Relaxed structures from a DFT study of one Mo atom on free-standing monolayer 1H-WS2 with two neighbouring S vacancies in the upper face

They can include metastable forms and reference structures, such as a clean host or a free molecule. Learned potentials proposed many of the starting structures, and made any amorphous part.

A slab (MoS52W27), relaxed in r2SCAN+rVV10:
80
Lattice="14.2655 8.2362 0 -14.2655 8.2362 0 0 0 17" pbc="T T F"
S -0.799 1.465 6.722
S 0.8 15.088 6.752
S 2.376 1.453 6.912
S -2.401 4.165 6.931
S -10.254 6.843 6.928
S 11.832 6.834 6.876
S -5.552 4.128 7.022
S 0.815 4.153 6.957
S -7.13 6.886 7.04
S -3.974 6.9 7.036
S -0.791 6.91 7.013
S -2.385 9.639 7.045
S 0.798 9.62 7.034
S 10.29 9.623 6.952
S 2.386 12.349 6.979
S 5.573 12.337 7.017
S -3.979 12.362 7.049
S -0.79 12.359 6.982
S 3.977 4.115 7.079
S 7.127 4.134 7.093
S 2.396 6.869 7.058
S 5.558 6.861 7.093
S 8.725 6.877 7.063
S -8.736 9.644 7.06
S -5.565 9.636 7.076
S 3.973 9.604 7.058
S 7.142 9.6 7.055
W 13.523 7.871 8.233
W -2.307 2.292 8.406
W 0.685 2.253 8.415
W -11.964 7.791 8.356
W -0.798 5.032 8.519
W 10.393 7.818 8.541
W -2.335 13.306 8.541
W 3.956 13.273 8.532
W 0.795 13.374 8.485
W 3.901 2.264 8.606
W -7.133 5.043 8.589
W -3.954 5.041 8.565
W 2.363 5.018 8.603
W 8.737 5.055 8.634
W -8.75 7.79 8.576
W -5.555 7.792 8.618
W -2.376 7.799 8.596
W 0.794 7.79 8.599
W 3.964 7.786 8.638
W 7.158 7.791 8.639
W -7.152 10.536 8.647
W -3.958 10.548 8.624
W 5.56 10.532 8.611
W 8.751 10.534 8.581
W -0.779 10.557 8.587
W 2.373 10.551 8.588
W 5.543 5.035 8.66
S -10.446 6.881 10.042
S -2.089 15.216 10.043
S 2.058 1.222 10.092
S -2.327 4.046 10.06
S 0.714 4.016 10.068
S -5.525 4.127 10.143
S -0.795 6.838 10.132
S 10.461 9.639 10.072
S 5.528 12.385 10.14
S -0.73 12.461 10.105
S 2.337 12.454 10.097
S 3.913 4.083 10.188
S 7.146 4.133 10.212
S -7.169 6.871 10.157
S -3.951 6.856 10.156
S 2.356 6.85 10.176
S 5.558 6.881 10.208
S 8.818 6.914 10.16
S -8.78 9.589 10.175
S -5.546 9.619 10.192
S -2.354 9.636 10.166
S 0.794 9.636 10.156
S 3.955 9.644 10.175
S 7.174 9.637 10.176
S -3.9 12.407 10.16
Mo 0.58 15.599 10.278

A slab (MoS52W27, net moment 2 μB), relaxed in r2SCAN+rVV10:
80
Lattice="14.2655 8.2362 0 -14.2655 8.2362 0 0 0 17" pbc="T T F"
Mo -11.858 7.84 6.094
S -0.821 1.362 7.523
S 0.7 15.024 7.468
S 2.363 1.51 7.576
S -10.241 6.818 7.627
S -2.366 15.102 7.633
S -2.402 4.11 7.697
S 0.79 4.163 7.662
S -0.804 6.883 7.742
S -8.716 9.627 7.743
S 0.788 9.589 7.746
S 10.311 9.624 7.707
S -0.799 12.309 7.678
S 2.374 12.302 7.661
S 5.569 12.322 7.732
S -5.549 4.113 7.76
S 3.982 4.138 7.757
S 7.142 4.126 7.783
S -7.121 6.865 7.754
S -3.97 6.864 7.769
S 2.388 6.865 7.76
S 5.564 6.861 7.788
S 8.732 6.866 7.765
S -5.548 9.614 7.781
S -2.388 9.606 7.765
S 3.976 9.586 7.761
S 7.15 9.597 7.772
S -3.958 12.356 7.757
W -12.039 7.818 9.05
W 0.707 2.26 9.113
W 0.781 13.304 9.144
W -0.732 16.036 9.075
W -2.287 2.241 9.194
W 3.922 13.247 9.232
W 3.923 2.276 9.276
W -7.144 5.032 9.312
W -3.957 5.016 9.312
W -0.8 5.012 9.256
W 2.363 5.014 9.295
W 5.55 5.029 9.343
W -8.748 7.788 9.274
W -5.555 7.775 9.335
W -2.38 7.777 9.327
W 0.79 7.769 9.315
W 3.965 7.771 9.339
W 7.159 7.779 9.342
W 10.377 7.798 9.271
W -7.145 10.525 9.333
W -3.953 10.536 9.334
W -0.786 10.531 9.303
W 2.37 10.522 9.291
W 5.555 10.519 9.322
W 8.747 10.521 9.318
W -5.521 13.28 9.333
W -2.32 13.306 9.258
S 2.152 1.263 10.726
S -10.506 6.899 10.699
S -2.321 4.026 10.815
S 0.733 3.998 10.786
S 10.439 9.608 10.826
S 2.313 12.431 10.79
S -0.724 12.45 10.81
S -2.156 15.215 10.774
S -5.545 4.114 10.879
S 3.924 4.078 10.871
S -3.96 6.843 10.89
S -0.793 6.822 10.862
S 2.362 6.832 10.882
S -7.187 6.868 10.871
S 5.559 6.862 10.906
S 8.8 6.888 10.875
S -8.782 9.59 10.862
S -5.552 9.613 10.897
S -2.361 9.622 10.888
S 0.794 9.615 10.869
S 3.951 9.624 10.883
S 7.16 9.617 10.893
S -7.119 12.355 10.9
S -3.894 12.4 10.868
S 5.498 12.379 10.85

A slab (MoS52W27, net moment 4 μB), relaxed in r2SCAN+rVV10:
80
Lattice="14.2655 8.2362 0 -14.2655 8.2362 0 0 0 17" pbc="T T F"
S -0.802 1.45 6.721
S 0.798 15.074 6.752
S 2.373 1.439 6.911
S -2.404 4.151 6.929
S -10.257 6.829 6.926
S -2.436 15.056 6.875
S -5.554 4.114 7.019
S 0.812 4.139 6.954
S -7.133 6.872 7.038
S -3.977 6.886 7.033
S -0.794 6.896 7.01
S -2.387 9.625 7.043
S 0.796 9.606 7.031
S 10.288 9.609 6.95
S -3.981 12.349 7.046
S -0.792 12.345 6.981
S 2.383 12.336 6.977
S 5.57 12.323 7.014
S 3.974 4.101 7.076
S 7.124 4.12 7.09
S 5.556 6.847 7.09
S 2.393 6.855 7.055
S 8.723 6.863 7.06
S -8.739 9.63 7.057
S -5.567 9.622 7.073
S 3.97 9.59 7.055
S 7.139 9.586 7.052
W 13.52 7.858 8.233
W 0.683 2.239 8.414
W -2.309 2.278 8.405
W -11.966 7.777 8.355
W -0.801 5.018 8.516
W 10.39 7.804 8.539
W -2.337 13.293 8.54
W 3.953 13.259 8.53
W 0.792 13.36 8.485
W 3.899 2.251 8.603
W -7.135 5.029 8.587
W -3.957 5.027 8.563
W 2.36 5.004 8.6
W -8.753 7.777 8.574
W -5.557 7.778 8.615
W -2.379 7.785 8.593
W 0.791 7.776 8.596
W 3.962 7.772 8.635
W 7.155 7.777 8.636
W -7.154 10.522 8.643
W -3.96 10.534 8.621
W -0.782 10.543 8.585
W 2.37 10.537 8.586
W 5.558 10.518 8.608
W 8.749 10.52 8.579
W -5.531 13.277 8.631
W 5.54 5.021 8.657
S -10.448 6.867 10.04
S -2.092 15.202 10.042
S 2.055 1.208 10.091
S -2.329 4.032 10.057
S 0.712 4.003 10.066
S -5.528 4.113 10.14
S -0.797 6.824 10.129
S 10.458 9.626 10.07
S -0.733 12.447 10.104
S 2.334 12.44 10.095
S 5.526 12.371 10.138
S 3.91 4.07 10.185
S -3.953 6.842 10.153
S 2.353 6.837 10.173
S -7.171 6.857 10.154
S 5.555 6.867 10.205
S 8.815 6.9 10.157
S -8.782 9.576 10.172
S -5.549 9.605 10.189
S -2.357 9.621 10.164
S 0.792 9.622 10.154
S 3.952 9.63 10.172
S 7.172 9.623 10.173
S -7.122 12.355 10.209
S -3.903 12.393 10.157
Mo 0.578 15.586 10.279

A slab (MoS52W27, net moment 2 μB), relaxed in r2SCAN+rVV10:
80
Lattice="14.2655 8.2362 0 -14.2655 8.2362 0 0 0 17" pbc="T T F"
S 0.751 14.626 5.785
Mo 0.752 15.822 7.549
S -0.763 1.307 7.799
S -11.937 9.529 7.942
S -2.395 4.083 7.994
S 0.803 4.099 7.976
S -0.795 6.884 8.025
S 2.381 6.864 8.048
S 11.905 6.888 8.039
S 0.79 9.649 8.044
S 10.3 9.61 8.028
S -0.746 12.468 8.028
S 2.329 12.453 8.025
S -5.553 4.121 8.065
S 3.963 4.081 8.07
S 7.133 4.119 8.097
S -10.288 6.879 8.062
S -7.133 6.876 8.09
S -3.963 6.877 8.064
S 5.543 6.863 8.082
S 8.72 6.867 8.084
S -8.719 9.604 8.096
S -5.55 9.622 8.097
S 3.952 9.636 8.063
S 7.136 9.609 8.078
S -2.367 9.656 8.064
S -3.956 12.376 8.084
S 5.555 12.359 8.066
W -2.291 2.213 9.509
W 0.705 2.209 9.467
W -0.792 4.998 9.541
W 0.796 13.545 9.513
W -7.129 5.036 9.639
W -3.946 5.019 9.604
W 2.358 5 9.591
W 5.531 5.025 9.643
W -11.919 7.718 9.604
W -5.538 7.781 9.648
W -2.364 7.796 9.61
W 0.79 7.791 9.596
W 3.947 7.791 9.625
W 7.134 7.783 9.644
W 10.331 7.801 9.626
W 13.43 7.858 9.563
W -10.353 10.471 9.626
W -3.95 10.548 9.643
W 5.545 10.534 9.631
W 8.74 10.529 9.625
W -0.766 10.595 9.606
W 2.353 10.583 9.603
W -2.338 13.318 9.617
W 3.947 13.292 9.604
W 8.725 5.047 9.654
W -8.723 7.784 9.66
W -7.143 10.527 9.661
S 2.172 1.285 11.13
S -2.314 4.02 11.104
S 0.73 4.001 11.087
S -0.783 6.828 11.137
S 10.423 9.632 11.148
S -0.694 12.51 11.129
S 2.29 12.494 11.118
S -5.521 4.12 11.188
S 3.916 4.077 11.177
S 7.125 4.13 11.214
S -10.35 6.835 11.204
S 2.35 6.843 11.162
S -7.126 6.861 11.212
S -3.926 6.85 11.181
S 5.526 6.87 11.197
S 8.742 6.888 11.203
S 11.981 6.923 11.188
S -8.766 9.614 11.215
S -5.534 9.617 11.212
S -2.336 9.644 11.177
S 0.791 9.641 11.16
S 3.929 9.645 11.178
S 7.146 9.622 11.195
S -3.922 12.388 11.198
S 5.528 12.365 11.185

A slab (MoS52W27, net moment 2 μB), relaxed in r2SCAN+rVV10:
80
Lattice="14.2655 8.2362 0 -14.2655 8.2362 0 0 0 17" pbc="T T F"
S -0.832 1.384 6.742
S -2.417 4.134 6.802
S 0.806 4.068 6.805
S -11.894 9.447 6.761
S -5.565 4.124 6.905
S 3.976 4.073 6.867
S -10.184 6.833 6.943
S 2.375 6.838 6.867
S 8.688 6.848 6.903
S -7.08 6.859 6.928
S -3.95 6.881 6.886
S -0.786 6.855 6.859
S 5.531 6.853 6.888
S -8.669 9.579 6.918
S -5.515 9.622 6.921
S -2.361 9.636 6.907
S 0.797 9.629 6.903
S 3.95 9.615 6.903
S 7.103 9.606 6.91
S 10.2 9.595 6.87
S -7.11 12.347 6.909
S 5.554 12.349 6.945
S -3.923 12.394 6.95
S -0.783 12.432 6.932
S 2.379 12.421 6.924
S 11.98 6.956 7.09
Mo 0.557 15.887 7.338
W 0.776 2.196 8.295
W -2.455 2.274 8.356
W -3.955 5.037 8.434
W -0.792 4.971 8.377
W 2.362 4.975 8.407
W 5.539 5.017 8.444
W -2.356 7.772 8.443
W 0.796 7.756 8.431
W 3.94 7.759 8.448
W -10.304 10.484 8.434
W -7.109 5.031 8.494
W 8.715 5.043 8.492
W -8.627 7.767 8.518
W -5.501 7.782 8.481
W 7.101 7.767 8.468
W 10.2 7.775 8.507
W -7.112 10.524 8.479
W -3.942 10.538 8.487
W -0.781 10.544 8.476
W 2.383 10.537 8.472
W 5.537 10.503 8.483
W 8.688 10.53 8.471
W 0.79 13.259 8.492
W 3.99 13.272 8.52
W -11.584 7.813 8.574
W -2.356 13.274 8.552
W 12.984 8.249 8.828
S 0.724 15.296 9.691
S 0.742 3.976 9.919
S 2.321 1.416 10.032
S -2.348 4.045 9.955
S -5.516 4.123 10.035
S 3.945 4.081 9.984
S 7.115 4.12 10.033
S -3.909 6.849 10.023
S -0.775 6.796 9.97
S 2.353 6.801 9.989
S 5.508 6.841 10.016
S -8.712 9.631 10.039
S -5.521 9.615 10.047
S -2.348 9.593 10.029
S 0.799 9.582 10.011
S 3.94 9.582 10.031
S 7.118 9.595 10.044
S 10.308 9.626 10.027
S -7.048 6.855 10.071
S 8.642 6.858 10.067
S 5.573 12.322 10.056
S -3.968 12.352 10.072
S -0.766 12.354 10.082
S 2.371 12.365 10.059
S -10.152 6.807 10.172
S 11.748 6.874 10.258

A slab (MoS52W27, net moment 2 μB), relaxed in r2SCAN+rVV10:
80
Lattice="14.2655 8.2362 0 -14.2655 8.2362 0 0 0 17" pbc="T T F"
S 0.314 14.556 6.504
S -0.651 1.301 6.834
S 2.551 2.018 6.843
Mo -12.72 8.208 6.975
S -2.554 14.988 7.025
S -5.564 4.124 7.25
S -2.366 4.109 7.156
S 0.814 4.294 7.159
S 10.338 9.611 7.154
S -0.875 12.167 7.203
S 2.368 12.294 7.21
S 4.062 4.255 7.337
S 8.684 6.847 7.284
S -7.183 6.889 7.311
S -3.98 6.866 7.284
S -0.797 6.921 7.272
S 2.409 6.916 7.322
S -8.706 9.649 7.313
S -5.57 9.606 7.336
S -2.415 9.579 7.318
S 0.788 9.588 7.31
S 3.977 9.603 7.318
S 7.146 9.61 7.289
S -4.025 12.298 7.284
S 5.518 12.373 7.289
S 7.129 4.132 7.36
S 5.568 6.895 7.359
S -10.552 7.012 7.413
W -0.777 15.819 8.274
W 0.811 2.351 8.497
W -2.187 2.198 8.586
W 0.707 13.271 8.608
W 10.373 7.779 8.728
W -2.373 13.257 8.737
W 3.977 2.368 8.816
W -7.148 5.036 8.838
W -3.942 4.994 8.788
W -0.791 5.034 8.751
W 2.383 5.067 8.846
W 8.783 10.522 8.789
W 3.89 13.284 8.831
W 5.582 5.086 8.941
W -8.771 7.827 8.875
W -5.562 7.761 8.871
W -2.392 7.758 8.865
W 0.793 7.78 8.875
W 3.977 7.807 8.913
W 7.172 7.806 8.884
W -7.142 10.529 8.909
W -3.975 10.512 8.891
W -0.811 10.484 8.868
W 2.368 10.529 8.852
W 5.564 10.539 8.858
W -5.528 13.278 8.883
W -12.085 7.631 9.115
S -2.289 3.951 10.248
S 10.54 9.607 10.244
S -2.103 15.205 10.163
S 2.177 1.429 10.283
S 0.73 4.005 10.275
S -0.765 12.447 10.311
S 2.253 12.444 10.323
S -5.511 4.096 10.365
S 3.938 4.141 10.444
S -3.96 6.79 10.404
S -0.801 6.803 10.396
S -7.162 6.854 10.415
S 8.838 6.916 10.393
S -8.78 9.633 10.443
S -2.386 9.586 10.448
S 0.795 9.614 10.438
S 3.971 9.664 10.443
S 7.213 9.655 10.406
S -3.896 12.394 10.408
S 5.517 12.375 10.394
S -10.292 6.803 10.496
S 2.366 6.861 10.45
S 5.589 6.925 10.486
S -5.553 9.583 10.457
S -7.094 12.368 10.481

A slab (MoS52W27, net moment 2 μB), relaxed in r2SCAN+rVV10:
80
Lattice="14.2655 8.2362 0 -14.2655 8.2362 0 0 0 17" pbc="T T F"
S 0.881 15.043 6.743
S -0.783 1.477 6.767
S -2.483 15.033 6.848
S 2.343 1.432 7.011
S 0.833 4.144 7.019
S -2.385 4.177 6.966
S -10.187 6.801 6.958
S 10.306 9.623 6.981
S -0.759 12.341 7.007
S 2.414 12.342 7.044
S -5.526 4.115 7.06
S 3.979 4.093 7.136
S 7.129 4.123 7.128
S 5.565 6.845 7.141
S -7.089 6.865 7.075
S -3.947 6.894 7.071
S -0.764 6.912 7.057
S 2.413 6.851 7.119
S 8.727 6.87 7.09
S -8.731 9.632 7.096
S -5.55 9.625 7.106
S -2.36 9.631 7.08
S 0.83 9.612 7.083
S 3.991 9.59 7.112
S 7.157 9.584 7.095
S -3.977 12.342 7.064
S 5.608 12.312 7.062
W -0.727 16.033 8.156
W -2.281 2.327 8.438
Mo -11.887 7.724 8.413
W 0.617 2.301 8.514
W 10.406 7.815 8.55
W -2.322 13.286 8.543
W 0.803 13.389 8.528
W -7.099 5.025 8.63
W -3.932 5.038 8.606
W -0.781 5.04 8.569
W -8.709 7.771 8.608
W -2.355 7.796 8.635
W -10.355 10.473 8.648
W 2.398 10.544 8.643
W 8.77 10.521 8.614
W -0.755 10.553 8.623
W 4.009 13.261 8.582
W 2.37 5 8.666
W 5.553 5.018 8.707
W -5.525 7.784 8.652
W 0.813 7.786 8.652
W 3.982 7.772 8.693
W 7.172 7.776 8.679
W -7.138 10.522 8.679
W -3.942 10.541 8.65
W 5.587 10.513 8.66
W -5.515 13.28 8.657
S -2.051 15.202 10.024
S -2.307 4.051 10.113
S -10.358 6.856 10.09
S 10.494 9.634 10.096
S -0.732 12.46 10.133
S 2.361 12.459 10.137
W 0.572 15.739 10.138
S 2.032 1.216 10.183
S 0.703 4.04 10.162
S -5.497 4.111 10.183
S 3.927 4.054 10.238
S -0.782 6.844 10.181
S 2.372 6.84 10.233
S -7.129 6.859 10.193
S -3.927 6.852 10.197
S 8.848 6.904 10.182
S -8.759 9.569 10.211
S -5.526 9.614 10.223
S -2.338 9.637 10.199
S 0.811 9.636 10.206
S 3.978 9.633 10.229
S 7.205 9.618 10.22
S -7.098 12.356 10.246
S -3.881 12.404 10.176
S 5.57 12.364 10.19
S 5.579 6.863 10.257

A slab (MoS52W27, net moment 2 μB), relaxed in r2SCAN+rVV10:
80
Lattice="14.2655 8.2362 0 -14.2655 8.2362 0 0 0 17" pbc="T T F"
S -1 2.131 6.506
S 2.191 1.303 6.899
S 1.06 14.679 6.877
S 0.824 4.399 7.006
S -2.521 4.36 7.123
S -10.194 6.778 7.091
S 2.489 12.178 7.147
S 3.95 4.111 7.183
S 2.414 6.929 7.233
S -0.828 7.009 7.201
S -8.769 9.603 7.203
S 10.292 9.613 7.161
S -0.845 12.229 7.188
S 5.598 12.309 7.243
Mo -0.082 0.197 7.272
S -5.57 4.14 7.255
S 7.142 4.123 7.251
S -7.132 6.87 7.262
S -4.019 6.938 7.275
S 5.584 6.854 7.256
S 8.788 6.87 7.25
S -5.579 9.628 7.278
S -2.415 9.626 7.28
S 0.805 9.602 7.263
S 4.028 9.564 7.261
S 7.166 9.597 7.257
S -3.949 12.366 7.257
S -2.134 15.185 7.333
W 0.585 2.531 8.368
W -2.287 2.458 8.489
W -11.913 7.609 8.481
W 0.821 13.091 8.642
W 3.798 2.232 8.665
W -0.816 5.134 8.666
W 2.36 5.056 8.727
W 3.968 13.242 8.736
W -7.14 5.037 8.826
W 5.528 5.009 8.788
W -4.004 5.095 8.812
W -8.782 7.767 8.761
W -5.591 7.808 8.85
W -2.41 7.814 8.834
W 0.796 7.789 8.806
W 4 7.763 8.828
W 7.183 7.769 8.816
W 10.4 7.823 8.785
W -7.195 10.526 8.803
W -3.987 10.546 8.845
W -0.798 10.499 8.834
W 2.431 10.461 8.811
W 5.586 10.5 8.832
W 8.764 10.535 8.789
W -5.52 13.28 8.818
W -2.349 13.255 8.832
W -0.374 15.272 9.196
S 1.959 1.252 9.991
S -2.303 4.098 10.235
S 0.695 4.064 10.192
S 10.541 9.692 10.23
S 3.872 4.017 10.277
S -10.481 6.871 10.257
S -0.801 6.855 10.344
S -8.898 9.613 10.289
S 2.375 12.357 10.306
S -5.541 4.11 10.383
S 7.107 4.119 10.361
S 2.379 6.824 10.356
S 5.581 6.823 10.374
S -7.215 6.883 10.379
S -3.99 6.888 10.409
S 8.803 6.9 10.357
S -5.617 9.642 10.399
S -2.397 9.625 10.413
S 0.815 9.59 10.389
S 4.007 9.58 10.404
S 7.207 9.6 10.381
S -3.952 12.375 10.4
S -0.736 12.379 10.372
S 5.524 12.36 10.365
S 11.94 6.908 10.494

A slab (MoS52W27, net moment 2 μB), relaxed in r2SCAN+rVV10:
80
Lattice="14.2655 8.2362 0 -14.2655 8.2362 0 0 0 17" pbc="T T F"
S -0.44 1.591 5.803
Mo -1.433 0.969 7.584
S 0.793 15.055 7.848
S 11.922 6.923 7.909
S 2.282 1.365 7.952
S 0.731 4.036 7.996
S -2.411 4.139 8.039
S 2.362 6.825 8.049
S -10.303 6.871 7.964
S -0.806 6.868 8.05
S 8.734 6.868 8.046
S 0.79 9.594 8.046
S 3.962 9.584 8.047
S 7.156 9.61 8.049
S 10.377 9.608 7.953
S -0.764 12.341 7.997
S 2.368 12.325 7.982
S 5.556 12.344 8.027
S -5.545 4.137 8.057
S 3.936 4.087 8.053
S 7.125 4.117 8.066
S 5.547 6.847 8.062
S -7.141 6.876 8.055
S -3.977 6.877 8.073
S -8.761 9.618 8.055
S -5.565 9.622 8.072
S -2.383 9.613 8.058
S -3.943 12.368 8.051
W -11.985 7.73 9.448
W 0.573 2.124 9.452
W 0.823 13.326 9.503
W 3.932 13.278 9.547
W -0.642 15.975 9.486
W 3.87 2.248 9.595
W -2.341 2.339 9.594
W -7.146 5.037 9.607
W -3.973 5.045 9.638
W -0.805 5.005 9.584
W 2.331 4.968 9.595
W 5.526 5.015 9.622
W 8.738 5.047 9.611
W -8.763 7.778 9.593
W -5.566 7.79 9.632
W -2.382 7.787 9.628
W 0.787 7.764 9.609
W 3.951 7.755 9.614
W 7.153 7.78 9.61
W 10.373 7.81 9.566
W -7.165 10.525 9.627
W -3.958 10.542 9.621
W -0.782 10.538 9.602
W 2.373 10.524 9.595
W 5.549 10.519 9.599
W 8.759 10.537 9.602
W -2.304 13.319 9.565
S 2.107 1.236 11.067
S 0.709 3.932 11.087
S -10.441 6.869 11.088
S 10.393 9.609 11.148
S -0.73 12.442 11.118
S 2.348 12.421 11.116
S 5.507 12.367 11.143
S -2.204 15.192 11.099
S -5.562 4.109 11.18
S -2.337 4.13 11.196
S 3.903 4.068 11.165
S 7.133 4.127 11.179
S -0.788 6.838 11.166
S 2.354 6.809 11.165
S -7.181 6.867 11.174
S -3.972 6.88 11.197
S 5.551 6.857 11.174
S 8.783 6.89 11.15
S -8.797 9.595 11.166
S -5.562 9.63 11.187
S -2.367 9.634 11.181
S 0.796 9.611 11.166
S 3.957 9.606 11.164
S 7.159 9.622 11.16
S -3.898 12.405 11.152

A slab (MoS52W27, net moment 2 μB), relaxed in r2SCAN+rVV10:
80
Lattice="14.2655 8.2362 0 -14.2655 8.2362 0 0 0 17" pbc="T T F"
Mo 11.891 8.734 5.928
S -0.803 1.384 7.688
S 0.774 15.101 7.707
S -2.393 4.125 7.841
S 0.819 4.112 7.845
S -10.294 6.876 7.845
S -11.853 9.61 7.799
S 10.269 9.623 7.846
S -2.366 15.103 7.79
S -5.561 4.128 7.914
S 3.975 4.108 7.934
S -7.134 6.874 7.93
S -3.968 6.872 7.93
S -0.791 6.872 7.909
S 2.384 6.86 7.93
S 8.71 6.856 7.919
S -8.715 9.62 7.936
S -2.375 9.616 7.937
S 0.79 9.607 7.928
S 3.954 9.604 7.936
S 7.117 9.604 7.929
S 5.548 12.348 7.91
S -3.956 12.351 7.932
S -0.769 12.352 7.878
S 2.353 12.352 7.869
S 5.545 6.855 7.952
S -5.549 9.614 7.954
S -7.132 12.351 7.954
W -2.337 2.236 9.33
W 0.765 2.183 9.293
W -11.971 7.753 9.315
W 13.503 7.818 9.256
W -0.79 4.988 9.415
W 10.35 7.795 9.422
W -2.327 13.309 9.442
W 3.931 13.29 9.428
W 0.791 13.377 9.373
W -7.143 5.038 9.481
W -3.955 5.014 9.462
W 2.369 5.005 9.468
W 5.544 5.023 9.513
W -8.746 7.781 9.473
W -5.551 7.775 9.505
W -2.371 7.773 9.489
W 0.792 7.77 9.486
W 3.955 7.776 9.507
W 7.144 7.781 9.498
W -10.341 10.494 9.471
W -7.139 10.522 9.515
W -3.951 10.533 9.506
W -0.78 10.545 9.484
W 2.362 10.544 9.479
W 5.539 10.529 9.49
W 8.719 10.53 9.471
W -5.529 13.278 9.498
S 0.746 3.963 10.94
S 12.073 6.981 10.944
S -2.327 4.008 10.96
S -5.54 4.114 11.036
S -3.949 6.835 11.048
S -0.788 6.803 11.021
S -10.438 6.881 10.965
S 8.783 6.891 11.032
S -12.082 9.483 10.956
S 0.791 9.617 11.048
S 10.407 9.605 10.975
S -3.904 12.398 11.041
S 5.508 12.381 11.026
S -0.733 12.463 10.996
S 2.323 12.455 10.986
S 3.925 4.08 11.05
S 7.145 4.124 11.072
S 2.36 6.83 11.052
S -7.165 6.862 11.051
S 5.552 6.865 11.068
S -8.765 9.593 11.054
S -5.541 9.609 11.072
S -2.356 9.617 11.057
S 3.945 9.63 11.056
S 7.146 9.62 11.052

A slab (MoS52W27, net moment 2 μB), relaxed in r2SCAN+rVV10:
80
Lattice="14.2655 8.2362 0 -14.2655 8.2362 0 0 0 17" pbc="T T F"
Mo -2.444 2.328 6.027
S -0.779 1.345 7.566
S 0.785 15.066 7.589
S 0.813 4.101 7.734
S -2.406 4.216 7.681
S -10.294 6.87 7.736
S -11.869 9.594 7.708
S 10.214 9.583 7.694
S 2.363 12.333 7.75
S -2.343 15.111 7.699
S -5.574 4.132 7.782
S 3.97 4.097 7.837
S 5.548 6.845 7.848
S 8.721 6.848 7.816
S -7.142 6.886 7.816
S -3.981 6.905 7.809
S -0.785 6.891 7.792
S 2.386 6.853 7.822
S -8.727 9.624 7.838
S -5.556 9.632 7.849
S -2.378 9.627 7.826
S 0.792 9.607 7.817
S 3.956 9.591 7.824
S 7.108 9.592 7.81
S -0.772 12.348 7.765
S 5.548 12.341 7.789
S -3.952 12.363 7.825
S 7.132 4.116 7.856
W -0.693 16.063 9.141
W 0.731 2.166 9.197
W -2.364 2.286 9.166
W -11.978 7.71 9.216
W -3.975 5.038 9.33
W -0.79 5.003 9.291
W 10.373 7.799 9.306
W 8.716 10.533 9.335
W -2.313 13.319 9.327
W 3.937 13.28 9.313
W 0.815 13.354 9.254
W -7.147 5.04 9.358
W 2.362 5 9.361
W 5.54 5.018 9.415
W -8.753 7.78 9.368
W -5.558 7.788 9.392
W -2.375 7.783 9.372
W 0.794 7.772 9.375
W 3.958 7.769 9.399
W 7.149 7.778 9.388
W -10.357 10.485 9.376
W -7.146 10.525 9.416
W -3.95 10.543 9.4
W -0.778 10.545 9.373
W 2.369 10.535 9.369
W 5.541 10.523 9.374
W -5.525 13.279 9.398
S -2.344 4.026 10.816
S 0.727 3.963 10.831
S 12.113 7 10.823
S -12.113 9.451 10.848
S 10.422 9.634 10.827
S -5.542 4.117 10.907
S -3.956 6.843 10.929
S -0.791 6.808 10.905
S 2.357 6.827 10.944
S -10.434 6.862 10.861
S -7.166 6.86 10.936
S 8.801 6.901 10.922
S -2.355 9.62 10.946
S 0.794 9.616 10.939
S 3.952 9.623 10.945
S 7.156 9.623 10.931
S -3.892 12.409 10.934
S 2.338 12.441 10.877
S 5.515 12.375 10.909
S -0.721 12.462 10.881
S 3.913 4.076 10.95
S 7.145 4.126 10.973
S 5.557 6.864 10.963
S -8.774 9.589 10.954
S -5.542 9.616 10.966

A slab (MoS52W27, net moment 2 μB), relaxed in r2SCAN+rVV10:
80
Lattice="14.2655 8.2362 0 -14.2655 8.2362 0 0 0 17" pbc="T T F"
Mo -0.774 3.218 5.999
S -0.829 1.333 7.613
S 0.777 15.084 7.636
S -11.857 9.601 7.716
S -2.367 15.101 7.73
S -5.573 4.123 7.841
S -2.425 4.133 7.756
S 0.829 4.112 7.759
S -10.291 6.868 7.77
S -0.794 6.88 7.828
S 10.27 9.614 7.772
S 2.355 12.346 7.797
S 5.548 12.345 7.838
S -0.774 12.352 7.803
S 3.986 4.111 7.858
S 7.138 4.12 7.882
S -7.138 6.876 7.857
S -3.979 6.886 7.853
S 2.392 6.869 7.853
S 5.553 6.859 7.881
S 8.718 6.86 7.852
S -8.717 9.621 7.861
S -5.552 9.623 7.881
S -2.378 9.622 7.863
S 0.791 9.61 7.854
S 3.961 9.606 7.864
S 7.126 9.603 7.859
S -3.957 12.359 7.858
W 0.761 2.151 9.213
W -11.969 7.752 9.234
W -0.752 16.034 9.188
W -2.353 2.226 9.25
W -0.8 4.997 9.332
W 0.789 13.368 9.299
W -7.148 5.038 9.409
W -3.979 5.031 9.388
W 2.385 5.015 9.39
W 5.548 5.025 9.44
W 8.738 5.045 9.429
W -8.75 7.781 9.398
W -5.556 7.784 9.431
W -2.375 7.777 9.411
W 0.793 7.769 9.407
W 3.96 7.779 9.433
W 7.149 7.782 9.429
W 10.36 7.801 9.352
W -10.348 10.495 9.392
W -7.143 10.527 9.442
W -3.952 10.539 9.433
W -0.781 10.546 9.41
W 2.366 10.541 9.407
W 5.545 10.529 9.42
W 8.733 10.525 9.396
W -2.329 13.314 9.366
W 3.931 13.286 9.357
S 0.744 3.958 10.839
S -2.34 4.017 10.869
S -0.791 6.802 10.94
S -10.441 6.881 10.889
S 12.085 6.981 10.878
S -12.09 9.475 10.882
S 10.419 9.607 10.911
S -0.734 12.462 10.924
S 2.323 12.45 10.914
S -5.544 4.117 10.963
S 3.925 4.081 10.975
S 7.145 4.126 11.001
S -3.955 6.844 10.975
S 2.361 6.831 10.976
S -7.169 6.866 10.977
S 5.554 6.866 10.997
S 8.79 6.894 10.963
S -8.773 9.596 10.977
S -5.545 9.615 10.999
S -2.358 9.618 10.981
S 0.791 9.614 10.973
S 3.949 9.629 10.985
S 7.155 9.621 10.98
S -3.903 12.401 10.969
S 5.507 12.381 10.956
